Relaxed structures from a DFT study of the intrinsic stacking fault on (111) in Ge (Fd-3m)

They can include metastable forms and reference structures, such as a clean host or a free molecule. Learned potentials proposed many of the starting structures, and made any amorphous part.

The alloy (Ge144), relaxed in r2SCAN:
144
Lattice="12.042 -6.9525 0 0 13.9049 0 -2.007 1.1587 19.6998" pbc="T T T"
Ge 8.028 -4.635 0.415
Ge 2.007 -1.158 0.415
Ge 6.021 -1.158 0.415
Ge 10.035 -1.158 0.415
Ge 0 2.318 0.415
Ge 4.014 2.318 0.415
Ge 8.028 2.318 0.415
Ge 2.007 5.794 0.415
Ge 6.021 5.794 0.415
Ge 10.035 5.794 0.415
Ge 0 9.27 0.415
Ge 4.014 9.27 0.415
Ge 8.028 -4.636 2.89
Ge 2.007 -1.159 2.89
Ge 6.021 -1.159 2.89
Ge 10.035 -1.159 2.89
Ge 0 2.317 2.89
Ge 4.014 2.317 2.89
Ge 8.028 2.317 2.89
Ge 2.007 5.793 2.89
Ge 6.021 5.793 2.89
Ge 10.035 5.793 2.89
Ge 0 9.269 2.89
Ge 4.014 9.269 2.89
Ge 6.02 -3.477 3.712
Ge 10.034 -3.477 3.712
Ge -0.001 -0.001 3.712
Ge 4.013 -0.001 3.712
Ge 8.027 -0.001 3.712
Ge 2.006 3.475 3.712
Ge 6.02 3.475 3.712
Ge 10.034 3.475 3.712
Ge -0.001 6.952 3.712
Ge 4.013 6.952 3.712
Ge 8.027 6.952 3.712
Ge 2.006 10.428 3.712
Ge 6.022 -3.477 6.169
Ge 10.036 -3.477 6.169
Ge 0.001 -0.001 6.169
Ge 4.015 -0.001 6.169
Ge 8.029 -0.001 6.169
Ge 2.008 3.475 6.169
Ge 6.022 3.475 6.169
Ge 10.036 3.475 6.169
Ge 0.001 6.952 6.169
Ge 4.015 6.952 6.169
Ge 8.029 6.952 6.169
Ge 2.008 10.428 6.169
Ge 10.036 -5.795 6.986
Ge 4.015 -2.319 6.986
Ge 8.029 -2.319 6.986
Ge 2.008 1.157 6.986
Ge 6.022 1.157 6.986
Ge 10.036 1.157 6.986
Ge 0.001 4.633 6.986
Ge 4.015 4.633 6.986
Ge 8.029 4.633 6.986
Ge 2.008 8.11 6.986
Ge 6.022 8.11 6.986
Ge 0.001 11.586 6.986
Ge 10.036 -5.794 9.444
Ge 4.015 -2.318 9.444
Ge 8.029 -2.318 9.444
Ge 2.008 1.159 9.444
Ge 6.022 1.159 9.444
Ge 10.036 1.159 9.444
Ge 0.001 4.635 9.444
Ge 4.015 4.635 9.444
Ge 8.029 4.635 9.444
Ge 2.008 8.111 9.444
Ge 6.022 8.111 9.444
Ge 0.001 11.587 9.444
Ge 8.027 -4.635 10.261
Ge 2.006 -1.159 10.261
Ge 6.02 -1.159 10.261
Ge 10.034 -1.159 10.261
Ge -0.001 2.318 10.261
Ge 4.013 2.318 10.261
Ge 8.027 2.318 10.261
Ge 2.006 5.794 10.261
Ge 6.02 5.794 10.261
Ge 10.034 5.794 10.261
Ge -0.001 9.27 10.261
Ge 4.013 9.27 10.261
Ge 8.027 -4.633 12.718
Ge 2.006 -1.157 12.718
Ge 6.02 -1.157 12.718
Ge 10.034 -1.157 12.718
Ge -0.001 2.319 12.718
Ge 4.013 2.319 12.718
Ge 8.027 2.319 12.718
Ge 2.006 5.795 12.718
Ge 6.02 5.795 12.718
Ge 10.034 5.795 12.718
Ge -0.001 9.271 12.718
Ge 4.013 9.271 12.718
Ge 6.02 -3.475 13.536
Ge 10.034 -3.475 13.536
Ge -0.001 0.001 13.536
Ge 4.013 0.001 13.536
Ge 8.027 0.001 13.536
Ge 2.006 3.477 13.536
Ge 6.02 3.477 13.536
Ge 10.034 3.477 13.536
Ge -0.001 6.953 13.536
Ge 4.013 6.953 13.536
Ge 8.027 6.953 13.536
Ge 2.006 10.43 13.536
Ge 6.022 -3.475 15.993
Ge 10.036 -3.475 15.993
Ge 0.001 0.001 15.993
Ge 4.015 0.001 15.993
Ge 8.029 0.001 15.993
Ge 2.008 3.477 15.993
Ge 6.022 3.477 15.993
Ge 10.036 3.477 15.993
Ge 0.001 6.953 15.993
Ge 4.015 6.953 15.993
Ge 8.029 6.953 15.993
Ge 2.008 10.43 15.993
Ge 10.035 -5.793 16.814
Ge 4.014 -2.317 16.814
Ge 8.028 -2.317 16.814
Ge 2.007 1.159 16.814
Ge 6.021 1.159 16.814
Ge 10.035 1.159 16.814
Ge 0 4.636 16.814
Ge 4.014 4.636 16.814
Ge 8.028 4.636 16.814
Ge 2.007 8.112 16.814
Ge 6.021 8.112 16.814
Ge 0 11.588 16.814
Ge 10.035 -5.794 19.29
Ge 4.014 -2.318 19.29
Ge 8.028 -2.318 19.29
Ge 2.007 1.158 19.29
Ge 6.021 1.158 19.29
Ge 10.035 1.158 19.29
Ge 0 4.635 19.29
Ge 4.014 4.635 19.29
Ge 8.028 4.635 19.29
Ge 2.007 8.111 19.29
Ge 6.021 8.111 19.29
Ge 0 11.587 19.29
